Relaxed point defects in MgGa2Se4 (I-4)

Each is one defect in a periodic cell, named by the atoms that it adds and removes. Nearby atoms may have rearranged, and its site needn't be the most stable one. Unless it was free, the lattice is the bulk crystal's, which may come from another functional.

Ga in place of one Se atom (Ga17Mg8Se31, charge +5), loosely relaxed in r2SCAN:
56
Lattice="-11.5188 0 0 0 -11.5188 0 -5.7594 -5.7594 10.8026" pbc="T T T"
Mg -5.753 -5.694 0.007
Ga -2.972 -2.883 0.026
Se -7.392 -7.209 1.435
Se -1.602 -7.142 1.381
Se -9.923 -4.275 1.445
Se -7.187 -1.537 1.362
Se -1.562 -1.396 1.355
Se -4.18 -10.029 1.52
Se -4.231 -4.289 1.518
Ga -5.733 -8.555 2.549
Ga -11.601 -2.911 2.451
Ga -5.673 -2.966 2.873
Ga -8.328 -11.873 3.036
Ga -11.947 -8.255 3.057
Se -4.368 -12.786 3.934
Se -12.974 -10.183 3.898
Se -10.123 -7.029 3.876
Se -12.923 -4.315 3.86
Se -10.191 -12.89 4.03
Se -4.474 -7.107 3.966
Se -7.216 -4.419 3.961
Se -7.176 -10.076 4.058
Ga -11.548 -5.647 5.326
Mg -14.378 -14.34 5.376
Mg -2.983 -8.625 5.42
Ga -5.796 -5.717 5.441
Ga -5.699 -11.616 5.542
Ga -11.572 -11.3 5.519
Mg -8.785 -8.487 5.549
Mg -8.58 -2.962 5.558
Se -12.837 -7.13 6.723
Se -12.846 -12.847 6.828
Se -10.33 -4.257 6.849
Se -4.419 -4.304 6.822
Se -7.124 -12.91 6.931
Se -4.516 -10.051 6.898
Se -10.191 -10.041 6.956
Se -7.158 -7.06 6.953
Ga -14.364 -5.725 7.931
Ga -14.401 -11.431 8.025
Ga -8.809 -5.64 8.073
Ga -8.658 -11.491 8.174
Se -15.79 -13.054 9.226
Se -15.673 -7.302 9.198
Se -12.926 -15.796 9.266
Se -7.324 -15.665 9.276
Se -12.979 -9.946 9.308
Se -10.1 -7.295 9.322
Se -10.089 -13.033 9.356
Se -7.274 -9.942 9.401
Mg -6.345 -6.394 9.933
Ga -14.003 -14.064 10.344
Ga -14.488 -8.711 10.672
Mg -11.384 -17.174 10.765
Ga -8.693 -14.383 10.788
Mg -17.229 -11.505 10.76

Ga in place of one Se atom (Ga17Mg8Se31, charge -1), relaxed in r2SCAN:
56
Lattice="-11.5188 0 0 0 -11.5188 0 -5.7594 -5.7594 10.8026" pbc="T T T"
Ga -2.815 -8.648 0.062
Mg -11.503 -5.835 0.061
Ga -8.598 -8.786 0.194
Ga -10.231 -10.242 1.247
Se -4.275 -4.303 1.45
Se -9.993 -4.22 1.436
Se -7.311 -1.46 1.394
Se -1.644 -1.525 1.438
Se -4.205 -10.04 1.482
Se -1.495 -7.298 1.531
Se -7.205 -7.204 1.484
Ga -5.703 -8.588 2.716
Ga -5.797 -2.875 2.669
Ga -11.547 -2.832 2.672
Ga -11.418 -8.798 2.78
Se -4.402 -12.861 3.922
Se -10.189 -12.761 3.913
Se -7.155 -10.112 3.943
Se -10.134 -7.065 4
Se -4.336 -7.085 4.037
Se -12.889 -4.372 3.96
Se -7.17 -4.384 3.962
Se -13.033 -10.124 4.116
Mg -2.884 -14.371 5.391
Mg -8.677 -14.33 5.351
Ga -11.604 -11.483 5.445
Ga -5.787 -11.519 5.385
Mg -8.655 -8.593 5.418
Ga -11.475 -5.708 5.418
Ga -5.754 -5.711 5.428
Mg -14.431 -8.596 5.572
Se -7.101 -12.941 6.834
Se -12.867 -12.946 6.893
Se -4.475 -10.169 6.895
Se -10.15 -10.138 6.864
Se -12.809 -7.09 6.873
Se -7.104 -7.12 6.872
Se -10.157 -4.285 6.864
Se -4.397 -4.319 6.872
Ga -14.445 -11.574 8.135
Ga -8.618 -11.542 8.097
Ga -14.326 -5.687 8.118
Ga -8.646 -5.709 8.095
Se -15.71 -7.408 9.149
Se -12.912 -15.693 9.311
Se -12.992 -10.028 9.324
Se -10.035 -7.284 9.33
Se -7.22 -15.778 9.379
Se -9.969 -13.082 9.369
Se -7.248 -10.03 9.397
Se -15.736 -13.084 9.452
Mg -5.833 -6.105 10.626
Ga -14.38 -8.65 10.74
Mg -11.497 -17.239 10.772
Mg -11.503 -11.564 10.769
Ga -8.698 -8.693 10.791

Ga in place of one Se atom (Ga17Mg8Se31, charge +2, atomic moments summing to 0.6 μB), relaxed in r2SCAN:
56
Lattice="-11.5188 0 0 0 -11.5188 0 -5.7594 -5.7594 10.8026" pbc="T T T"
Ga -8.436 -8.721 0.014
Mg -5.691 -0.013 0.027
Ga -2.855 -8.673 0.1
Mg -11.462 -5.814 0.059
Se -1.559 -1.397 1.269
Se -9.953 -4.224 1.441
Se -7.325 -1.446 1.416
Se -1.349 -7.417 1.516
Se -7.311 -7.195 1.497
Se -4.291 -4.266 1.458
Se -4.239 -10.026 1.553
Ga -9.308 -10.253 2.252
Ga -11.522 -2.756 2.522
Ga -5.745 -8.545 2.718
Ga -5.815 -2.869 2.706
Ga -11.476 -8.757 2.964
Se -10.15 -12.645 3.805
Se -12.901 -4.284 3.797
Se -4.422 -12.82 3.897
Se -7.261 -10.018 4.005
Se -10.076 -7.076 4.003
Se -4.376 -7.079 4.035
Se -7.187 -4.409 3.958
Se -13.009 -10.225 4.06
Mg -2.878 -14.351 5.327
Mg -8.671 -14.296 5.281
Ga -11.561 -5.647 5.284
Ga -5.806 -11.591 5.42
Ga -5.744 -5.668 5.447
Ga -11.566 -11.507 5.482
Mg -14.45 -8.634 5.514
Mg -8.7 -8.535 5.626
Se -10.28 -4.2 6.739
Se -7.138 -12.964 6.849
Se -12.804 -7.084 6.755
Se -12.849 -12.99 6.882
Se -4.474 -10.204 6.892
Se -10.193 -10.15 6.933
Se -4.379 -4.276 6.86
Se -7.126 -6.999 6.991
Ga -14.305 -5.685 8.005
Ga -14.42 -11.617 8.128
Ga -8.636 -11.557 8.137
Ga -8.812 -5.563 8.052
Se -15.598 -7.322 9.204
Se -12.867 -15.76 9.312
Se -7.3 -15.686 9.307
Se -13.002 -10.027 9.294
Se -10.071 -7.269 9.279
Se -9.987 -13.081 9.434
Se -7.26 -10.032 9.422
Se -15.756 -13.184 9.454
Mg -6.344 -6.483 9.807
Mg -11.525 -11.524 10.77
Ga -14.35 -8.671 10.755
Ga -8.731 -8.665 10.789

Ga in place of one Se atom (Ga17Mg8Se31, charge +4, atomic moments summing to 0.6 μB), relaxed in r2SCAN:
56
Lattice="-11.5188 0 0 0 -11.5188 0 -5.7594 -5.7594 10.8026" pbc="T T T"
Se -7.172 -1.567 1.28
Se -7.36 -7.159 1.44
Se -1.58 -7.157 1.362
Se -9.957 -4.257 1.447
Se -1.605 -1.411 1.361
Se -4.192 -9.998 1.51
Se -4.204 -4.314 1.49
Ga -11.638 -2.905 2.5
Ga -5.714 -8.514 2.593
Ga -5.703 -2.958 2.766
Ga -11.95 -8.268 3.063
Ga -8.026 -12.204 3.416
Se -4.394 -12.794 3.899
Se -13.009 -10.168 3.912
Se -10.143 -7.03 3.897
Se -12.973 -4.366 3.859
Se -7.205 -4.412 3.947
Se -10.316 -12.92 4.022
Se -4.409 -7.047 3.962
Se -7.125 -9.974 4.06
Ga -11.571 -5.642 5.346
Mg -2.894 -14.343 5.35
Mg -2.981 -8.602 5.447
Ga -5.787 -5.703 5.431
Mg -8.635 -14.44 5.485
Ga -5.716 -11.542 5.479
Ga -11.588 -11.353 5.484
Mg -8.759 -8.502 5.531
Se -12.882 -12.866 6.819
Se -12.842 -7.118 6.767
Se -10.311 -4.26 6.844
Se -4.431 -4.288 6.837
Se -7.126 -12.889 6.876
Se -10.208 -10.058 6.913
Se -4.497 -10.064 6.902
Se -7.149 -7.055 6.936
Ga -14.416 -11.461 8.033
Ga -14.381 -5.708 7.961
Ga -8.653 -11.486 8.125
Ga -8.791 -5.648 8.061
Se -15.691 -7.3 9.207
Se -12.929 -15.786 9.29
Se -7.32 -15.653 9.266
Se -15.801 -13.07 9.262
Se -10.075 -13.025 9.327
Se -13.006 -9.967 9.299
Se -10.092 -7.282 9.308
Se -7.276 -9.941 9.365
Mg -6.315 -6.336 10.013
Ga -13.993 -14.053 10.387
Ga -14.477 -8.7 10.69
Mg -11.389 -17.188 10.779
Ga -8.698 -14.378 10.776
Mg -17.233 -11.481 10.754
Mg -11.499 -11.443 10.775
Ga -8.734 -8.648 10.8

Ga in place of one Se atom (Ga17Mg8Se31, charge -2, atomic moments summing to 0.4 μB), loosely relaxed in r2SCAN:
56
Lattice="-11.5188 0 0 0 -11.5188 0 -5.7594 -5.7594 10.8026" pbc="T T T"
Ga -2.837 -8.592 0.019
Mg -11.527 -5.811 0.04
Ga -2.888 -2.905 0.011
Mg -11.459 -0.094 0.035
Ga -8.758 -8.791 0.169
Se -4.247 -9.998 1.42
Se -7.233 -7.16 1.395
Se -7.298 -1.471 1.427
Se -1.538 -7.259 1.5
Se -4.22 -4.304 1.457
Se -10.011 -4.222 1.45
Se -1.577 -1.508 1.459
Ga -9.742 -10.5 1.61
Ga -11.326 -8.862 2.542
Ga -5.781 -8.557 2.636
Ga -5.766 -2.883 2.672
Ga -11.535 -2.847 2.732
Se -4.383 -12.858 3.928
Se -7.192 -10.134 3.881
Se -10.169 -12.874 4.049
Se -12.985 -10.169 4.009
Se -4.369 -7.098 3.969
Se -10.168 -7.035 3.954
Se -12.92 -4.372 3.999
Se -7.164 -4.391 3.956
Ga -5.779 -11.462 5.345
Mg -8.697 -8.577 5.328
Mg -8.636 -14.399 5.439
Mg -14.408 -14.35 5.435
Ga -11.611 -11.47 5.427
Mg -14.396 -8.627 5.413
Ga -11.479 -5.731 5.419
Ga -5.763 -5.747 5.395
Se -7.086 -12.883 6.825
Se -10.15 -10.117 6.838
Se -4.456 -10.093 6.825
Se -7.121 -7.151 6.836
Se -12.861 -7.129 6.828
Se -4.419 -4.358 6.844
Se -12.894 -12.878 6.915
Se -10.142 -4.341 6.91
Ga -14.47 -11.489 8.133
Ga -8.616 -11.504 8.085
Ga -8.619 -5.753 8.133
Ga -14.357 -5.729 8.106
Se -12.963 -15.702 9.247
Se -15.802 -7.338 9.229
Se -10.002 -13.048 9.313
Se -13.016 -9.946 9.338
Se -7.217 -15.77 9.398
Se -15.78 -13.015 9.384
Se -7.228 -9.986 9.366
Se -10.027 -7.293 9.374
Mg -11.555 -17.218 10.742
Mg -11.498 -11.505 10.743
Ga -14.437 -8.602 10.766

Ga in place of one Mg atom (Ga17Mg7Se32, charge -1), relaxed in r2SCAN:
56
Lattice="-11.5188 0 0 0 -11.5188 0 -5.7594 -5.7594 10.8026" pbc="T T T"
Ga -8.658 -8.571 0.053
Ga -2.979 -2.913 0.073
Ga -11.284 -0.373 0.242
Se -1.556 -7.198 1.444
Se -10.03 -4.181 1.356
Se -7.34 -1.487 1.367
Se -4.22 -10.021 1.451
Se -7.25 -7.203 1.468
Se -4.313 -4.365 1.468
Se -9.931 -9.888 1.56
Se -1.836 -1.552 1.661
Ga -5.836 -2.904 2.643
Ga -5.745 -8.631 2.711
Ga -11.507 -8.536 2.717
Ga -11.6 -2.857 2.662
Se -10.171 -12.855 3.919
Se -4.433 -12.884 3.885
Se -7.153 -10.171 3.936
Se -12.914 -10.072 3.976
Se -4.375 -7.102 4
Se -10.071 -7.042 3.952
Se -12.855 -4.45 3.968
Se -7.207 -4.387 3.969
Mg -2.882 -2.881 5.287
Mg -8.674 -14.352 5.422
Ga -5.775 -11.552 5.387
Ga -11.539 -11.492 5.371
Mg -8.63 -8.627 5.374
Ga -11.409 -5.707 5.441
Ga -5.78 -5.724 5.411
Mg -14.39 -8.58 5.51
Se -12.884 -12.929 6.787
Se -4.432 -10.156 6.831
Se -10.17 -10.117 6.826
Se -12.769 -7.095 6.849
Se -4.396 -4.316 6.809
Se -7.119 -12.922 6.88
Se -7.11 -7.142 6.85
Se -10.115 -4.316 6.94
Ga -14.359 -5.721 8.036
Ga -14.403 -11.541 8.065
Ga -8.641 -11.5 8.097
Ga -8.584 -5.745 8.182
Se -15.677 -7.467 8.967
Se -9.982 -13.082 9.334
Se -15.8 -13.033 9.349
Se -12.967 -10.059 9.31
Se -13.052 -15.713 9.39
Se -7.3 -9.944 9.38
Se -10.048 -7.29 9.366
Se -7.14 -15.878 9.506
Ga -14.395 -8.625 10.644
Mg -11.524 -17.251 10.795
Ga -8.568 -14.439 10.791
Mg -11.505 -11.59 10.758
Mg -5.779 -11.496 10.779

Ga in place of one Mg atom (Ga33Mg15Se64, charge +1), relaxed in r2SCAN:
112
Lattice="0 -11.5188 -10.8026 -11.5188 0 -10.8026 11.5188 0 -10.8026" pbc="T T T"
Ga -0.049 -8.682 -29.678
Se -1.423 -10.205 -28.429
Mg -2.901 -8.646 -26.981
Mg 2.887 -8.642 -26.974
Se -1.346 -7.161 -25.552
Se -4.436 -10.124 -25.526
Se 1.341 -10.12 -25.529
Ga 2.885 -11.517 -24.294
Se -7.255 -10.002 -23.076
Se -1.492 -9.982 -23.054
Se 4.276 -9.976 -23.056
Se -4.275 -7.28 -23.055
Se -1.462 -4.217 -23.079
Se 1.49 -7.279 -23.046
Mg 5.756 -11.508 -21.61
Ga -2.885 -8.635 -21.61
Ga 2.884 -8.634 -21.601
Mg -5.76 -5.759 -21.585
Mg -0.009 -5.762 -21.597
Ga 8.653 -8.656 -21.547
Ga 2.864 -2.864 -21.547
Se -10.06 -10.121 -20.214
Se -4.236 -10.033 -20.164
Se 1.538 -10.03 -20.158
Se -7.34 -7.286 -20.171
Se -1.546 -7.24 -20.155
Se 4.234 -7.24 -20.155
Se -4.181 -4.233 -20.171
Se -1.459 -1.397 -20.214
Se 7.303 -10.058 -20.131
Se 1.522 -4.268 -20.132
Ga -5.777 -8.653 -18.915
Ga -0.001 -8.633 -18.922
Ga 5.761 -8.637 -18.898
Ga 5.757 -2.879 -18.898
Ga 0.049 -2.836 -18.875
Se -1.394 -10.173 -17.68
Se 4.36 -10.17 -17.657
Se -10.138 -7.157 -17.667
Se -4.384 -7.103 -17.68
Se 1.391 -7.087 -17.684
Se -7.136 -4.416 -17.681
Se -1.381 -4.361 -17.668
Se -7.145 -10.175 -17.626
Se 7.154 -7.111 -17.647
Se 4.365 -4.406 -17.646
Se -4.374 -1.343 -17.627
Se 1.424 -1.312 -17.627
Ga 5.743 -11.504 -16.187
Mg -2.878 -8.63 -16.238
Mg 2.871 -8.618 -16.225
Ga -5.76 -5.76 -16.206
Ga 5.76 -5.759 -16.203
Ga 11.505 -5.777 -16.222
Ga 0.014 -5.743 -16.223
Mg -2.888 -2.876 -16.172
Mg 2.9 -2.872 -16.178
Ga 0.001 0 -16.169
Ga 5.775 -0.015 -16.187
Se 1.309 -10.094 -14.779
Se 4.41 -7.157 -14.759
Se -1.344 -7.145 -14.784
Se -10.176 -4.372 -14.783
Se 7.108 -4.359 -14.758
Se -4.369 -10.13 -14.743
Se -7.1 -7.141 -14.733
Se -4.421 -4.377 -14.732
Se 1.344 -4.357 -14.749
Se -7.151 -1.388 -14.744
Se -1.343 -1.397 -14.729
Se 4.434 -1.394 -14.723
Ga 2.84 -11.473 -13.542
Ga -2.869 -5.772 -13.502
Ga 2.88 -5.761 -13.513
Ga 8.638 -5.756 -13.513
Ga -8.651 -5.746 -13.502
Ga -2.885 0.001 -13.493
Se 1.462 -7.301 -12.277
Se 4.275 -4.238 -12.253
Se -4.275 -1.542 -12.254
Se 1.492 -1.536 -12.251
Se 7.254 -1.517 -12.274
Se -1.405 -10.059 -12.195
Se -4.232 -7.334 -12.239
Se -7.288 -4.185 -12.238
Se -1.49 -4.239 -12.245
Se -10.113 -1.458 -12.196
Ga 2.861 -8.656 -10.862
Ga 8.657 -2.863 -10.862
Mg -5.76 -5.759 -10.818
Mg 0.008 -5.756 -10.795
Ga -2.885 -2.885 -10.798
Ga 2.885 -2.884 -10.808
Mg -5.756 -0.01 -10.808
Mg -0.001 0 -10.802
Se -4.236 -4.277 -9.352
Se 1.543 -4.277 -9.352
Se -1.542 -1.487 -9.354
Se 4.235 -1.485 -9.361
Se -1.524 -7.251 -9.33
Se -7.305 -1.46 -9.329
Ga -0.002 -2.884 -8.119
Ga 5.775 -2.865 -8.112
Se -1.391 -4.431 -6.88
Se -4.36 -1.348 -6.854
Se 1.393 -1.345 -6.878
Mg -2.872 -2.9 -5.422
Mg 2.877 -2.888 -5.436
Ga -0.001 -0.001 -5.436
Se -1.312 -1.425 -3.974
Ga -2.841 -0.045 -2.737
Ga 0.001 0 -0.005

Mg in place of one Ga atom (Ga31Mg17Se64, charge -1), relaxed in r2SCAN:
112
Lattice="0 -11.5188 -10.8026 -11.5188 0 -10.8026 11.5188 0 -10.8026" pbc="T T T"
Se -1.472 -10.256 -28.408
Mg -2.856 -8.684 -26.988
Se 1.336 -10.131 -25.557
Se -1.339 -7.143 -25.557
Se -4.429 -10.14 -25.532
Ga 2.867 -11.51 -24.316
Ga -2.869 -5.764 -24.316
Se -7.206 -9.985 -23.11
Se -1.505 -9.997 -23.052
Se 4.267 -9.988 -23.056
Se -4.268 -7.288 -23.056
Se 1.504 -7.278 -23.051
Se -1.492 -4.226 -23.051
Mg -11.474 -11.492 -21.617
Mg -5.775 -11.512 -21.603
Mg 5.763 -11.51 -21.602
Ga -8.638 -8.706 -21.624
Ga -2.889 -8.644 -21.603
Ga 2.888 -8.633 -21.602
Mg -5.763 -5.764 -21.602
Mg 0.002 -5.755 -21.605
Se -9.899 -10.108 -20.203
Se 1.535 -10.031 -20.155
Se 7.299 -10.007 -20.184
Se -7.299 -7.266 -20.183
Se -1.537 -7.245 -20.155
Se -4.226 -4.271 -20.159
Se 1.531 -4.265 -20.155
Se -1.519 -1.469 -20.173
Se -4.231 -10.037 -20.147
Se 4.228 -7.237 -20.147
Ga -5.775 -8.635 -18.908
Ga -0.001 -8.638 -18.907
Ga 5.774 -8.638 -18.909
Ga 0 -2.863 -18.905
Se -1.389 -10.17 -17.651
Se 4.377 -10.166 -17.653
Se -4.377 -7.108 -17.651
Se 1.389 -7.106 -17.652
Se -7.161 -4.415 -17.673
Se -1.397 -4.405 -17.66
Se -4.36 -1.342 -17.674
Se -7.165 -10.148 -17.631
Se 7.166 -7.126 -17.633
Se -10.046 -7.016 -17.603
Se 4.37 -4.41 -17.648
Se 1.364 -1.344 -17.622
Ga -5.768 -11.511 -16.205
Mg -8.665 -8.59 -16.184
Mg -2.883 -8.635 -16.2
Mg 2.882 -8.641 -16.201
Ga -11.449 -5.756 -16.181
Ga -5.772 -5.753 -16.208
Ga 5.768 -5.765 -16.207
Ga -0.006 -5.75 -16.205
Mg -8.646 -2.893 -16.202
Mg -2.875 -2.863 -16.203
Mg 2.873 -2.875 -16.204
Ga -5.748 -0.004 -16.209
Ga -0.071 0.001 -16.184
Se -4.417 -10.124 -14.755
Se 1.355 -10.137 -14.756
Se 4.416 -7.15 -14.757
Se -1.356 -7.137 -14.756
Se 1.345 -4.366 -14.751
Se 7.108 -4.366 -14.753
Se -4.428 -4.344 -14.771
Se -7.093 -1.411 -14.772
Se 4.409 -1.39 -14.752
Se -7.091 -7.135 -14.728
Se -10.175 -4.319 -14.695
Se -1.345 -1.437 -14.697
Ga -2.874 -11.505 -13.499
Ga 2.874 -5.769 -13.5
Ga -8.626 -5.73 -13.498
Ga -2.907 -5.744 -13.513
Ga -8.613 -0.011 -13.512
Ga -2.894 -0.026 -13.499
Se -4.312 -7.288 -12.306
Se 1.498 -7.296 -12.25
Se -1.506 -4.214 -12.275
Se 4.267 -4.23 -12.253
Se -10.012 -1.541 -12.273
Se 7.251 -1.526 -12.252
Se -1.498 -9.98 -12.25
Se -7.23 -4.213 -12.231
Se -4.289 -1.543 -12.231
Se 1.491 -1.531 -12.249
Ga -2.879 -8.568 -10.821
Mg -5.745 -5.763 -10.8
Mg -0.047 -5.783 -10.818
Ga -8.634 -2.865 -10.794
Ga -2.884 -2.892 -10.795
Ga 2.872 -2.887 -10.8
Ga 8.645 -2.871 -10.799
Mg -0.004 -0.002 -10.803
Se -1.622 -7.163 -9.399
Se 1.515 -4.288 -9.373
Se -1.533 -1.491 -9.351
Se 4.223 -1.484 -9.358
Se -4.22 -4.281 -9.331
Se -7.3 -1.473 -9.33
Mg 0.001 -8.635 -8.1
Ga -5.76 -2.877 -8.106
Ga -0.001 -2.893 -8.103
Ga 5.757 -2.878 -8.103
Se 1.396 -1.351 -6.857
Se -1.365 -4.413 -6.819
Se -4.369 -1.346 -6.845
Mg -2.873 -2.881 -5.401
Ga 0.006 -0.008 -5.402
Se -1.347 -1.39 -3.948
